Relaxed surfaces of HO11ZnMg10F (R3m)

Miller indices refer to the conventional cell with roughly a = 3.0 Å, c = 171.7 Å. A slab's termination, or an adsorbate's site, needn't be the most stable one. Unless it was free, the lattice is the bulk crystal's, which may come from another functional.

A (0001) slab (2 F, 2 H, 20 Mg, 22 O and 2 Zn atoms), relaxed in r2SCAN+rVV10 with the first 40 atoms held:
48
Lattice="2.9785 0 0 -1.4893 2.5795 0 0 0 69.2765" pbc="T T F"
O 1.489 0.86 11.729
Mg 0 1.72 12.935
O 0 0 14.142
Mg 1.489 0.86 15.348
O 0 1.72 16.554
Mg 0 0 17.76
O 1.489 0.86 18.967
Mg 0 1.72 20.173
O 0 0 21.379
Mg 1.489 0.86 22.585
O 0 1.72 23.792
Mg 0 0 24.998
O 1.489 0.86 26.205
Mg 0 1.72 27.411
O 0 0 28.618
Mg 1.489 0.86 29.824
O 0 1.72 31.032
Mg 0 0 32.245
O 1.489 0.86 33.311
H 1.489 0.86 34.271
H 0 1.72 34.881
O 0 1.72 35.844
Zn 0 0 36.95
O 1.489 0.86 38.194
Zn 0 1.72 39.436
O 0 0 40.692
Mg 1.489 0.86 41.87
O 0 1.72 43.077
Mg 0 0 44.282
O 1.489 0.86 45.488
Mg 0 1.72 46.693
O 0 0 47.899
Mg 1.489 0.86 49.105
O 0 1.72 50.311
Mg 0 0 51.516
O 1.489 0.86 52.723
Mg 0 1.72 53.928
O 0 0 55.135
Mg 1.489 0.86 56.34
O 0 1.72 57.547
F 0 0 7.139
Mg 1.489 0.86 8.095
O 0 1.72 9.309
Mg 0 0 10.519
Mg 0 0 58.757
O 1.489 0.86 59.968
Mg 0 1.72 61.182
F 0 0 62.138

A (0001) slab (2 F, 2 H, 20 Mg, 22 O and 2 Zn atoms), relaxed in r2SCAN+rVV10 with the first 40 atoms held:
48
Lattice="2.9785 0 0 -1.4893 2.5795 0 0 0 70.9586" pbc="T T F"
Zn 0 0 11.715
O 1.489 0.86 12.971
Mg 0 1.72 14.149
O 0 0 15.356
Mg 1.489 0.86 16.561
O 0 1.72 17.767
Mg 0 0 18.972
O 1.489 0.86 20.178
Mg 0 1.72 21.384
O 0 0 22.59
Mg 1.489 0.86 23.795
O 0 1.72 25.002
Mg 0 0 26.207
O 1.489 0.86 27.414
Mg 0 1.72 28.619
O 0 0 29.826
Mg 1.489 0.86 31.031
O 0 1.72 32.239
Mg 0 0 33.449
F 1.489 0.86 34.396
F 0 0 36.688
Mg 1.489 0.86 37.633
O 0 1.72 38.844
Mg 0 0 40.05
O 1.489 0.86 41.257
Mg 0 1.72 42.463
O 0 0 43.67
Mg 1.489 0.86 44.875
O 0 1.72 46.082
Mg 0 0 47.288
O 1.489 0.86 48.495
Mg 0 1.72 49.7
O 0 0 50.907
Mg 1.489 0.86 52.113
O 0 1.72 53.32
Mg 0 0 54.526
O 1.489 0.86 55.733
Mg 0 1.72 56.939
O 0 0 58.145
Mg 1.489 0.86 59.351
H 0 0 7.178
O 0 0 8.136
Zn 1.489 0.86 9.231
O 0 1.72 10.475
O 0 1.72 60.562
Mg 0 0 61.779
O 1.489 0.86 62.839
H 1.489 0.86 63.793

A (0001) slab (4 F, 4 H, 40 Mg, 44 O and 4 Zn atoms), relaxed in r2SCAN+rVV10 with the first 50 atoms held:
96
Lattice="2.9785 0 0 -1.4893 2.5795 0 0 0 126.5251" pbc="T T F"
H 1.489 0.86 34.271
H 0 1.72 34.881
O 0 1.72 35.844
Zn 0 0 36.95
O 1.489 0.86 38.194
Zn 0 1.72 39.436
O 0 0 40.692
Mg 1.489 0.86 41.87
O 0 1.72 43.077
Mg 0 0 44.282
O 1.489 0.86 45.488
Mg 0 1.72 46.693
O 0 0 47.899
Mg 1.489 0.86 49.105
O 0 1.72 50.311
Mg 0 0 51.516
O 1.489 0.86 52.723
Mg 0 1.72 53.928
O 0 0 55.135
Mg 1.489 0.86 56.34
O 0 1.72 57.547
Mg 0 0 58.752
O 1.489 0.86 59.959
Mg 0 1.72 61.17
F 0 0 62.116
F 0 1.72 64.409
Mg 0 0 65.354
O 1.489 0.86 66.565
Mg 0 1.72 67.771
O 0 0 68.978
Mg 1.489 0.86 70.184
O 0 1.72 71.391
Mg 0 0 72.596
O 1.489 0.86 73.803
Mg 0 1.72 75.009
O 0 0 76.216
Mg 1.489 0.86 77.421
O 0 1.72 78.628
Mg 0 0 79.834
O 1.489 0.86 81.041
Mg 0 1.72 82.247
O 0 0 83.453
Mg 1.489 0.86 84.66
O 0 1.72 85.866
Mg 0 0 87.072
O 1.489 0.86 88.281
Mg 0 1.72 89.494
O 0 0 90.56
H 0 0 91.52
H 1.489 0.86 92.13
F 0 0 7.09
Mg 1.489 0.86 8.047
O 0 1.72 9.261
Mg 0 0 10.472
O 1.489 0.86 11.681
Mg 0 1.72 12.891
O 0 0 14.1
Mg 1.489 0.86 15.309
O 0 1.72 16.518
Mg 0 0 17.727
O 1.489 0.86 18.936
Mg 0 1.72 20.145
O 0 0 21.354
Mg 1.489 0.86 22.563
O 0 1.72 23.772
Mg 0 0 24.981
O 1.489 0.86 26.19
Mg 0 1.72 27.399
O 0 0 28.608
Mg 1.489 0.86 29.817
O 0 1.72 31.028
Mg 0 0 32.243
O 1.489 0.86 33.311
O 1.489 0.86 93.092
Zn 0 1.72 94.195
O 0 0 95.435
Zn 1.489 0.86 96.674
O 0 1.72 97.927
Mg 0 0 99.111
O 1.489 0.86 100.321
Mg 0 1.72 101.529
O 0 0 102.738
Mg 1.489 0.86 103.948
O 0 1.72 105.157
Mg 0 0 106.366
O 1.489 0.86 107.575
Mg 0 1.72 108.785
O 0 0 109.994
Mg 1.489 0.86 111.203
O 0 1.72 112.413
Mg 0 0 113.622
O 1.489 0.86 114.832
Mg 0 1.72 116.041
O 0 0 117.252
Mg 1.489 0.86 118.467
F 0 1.72 119.423
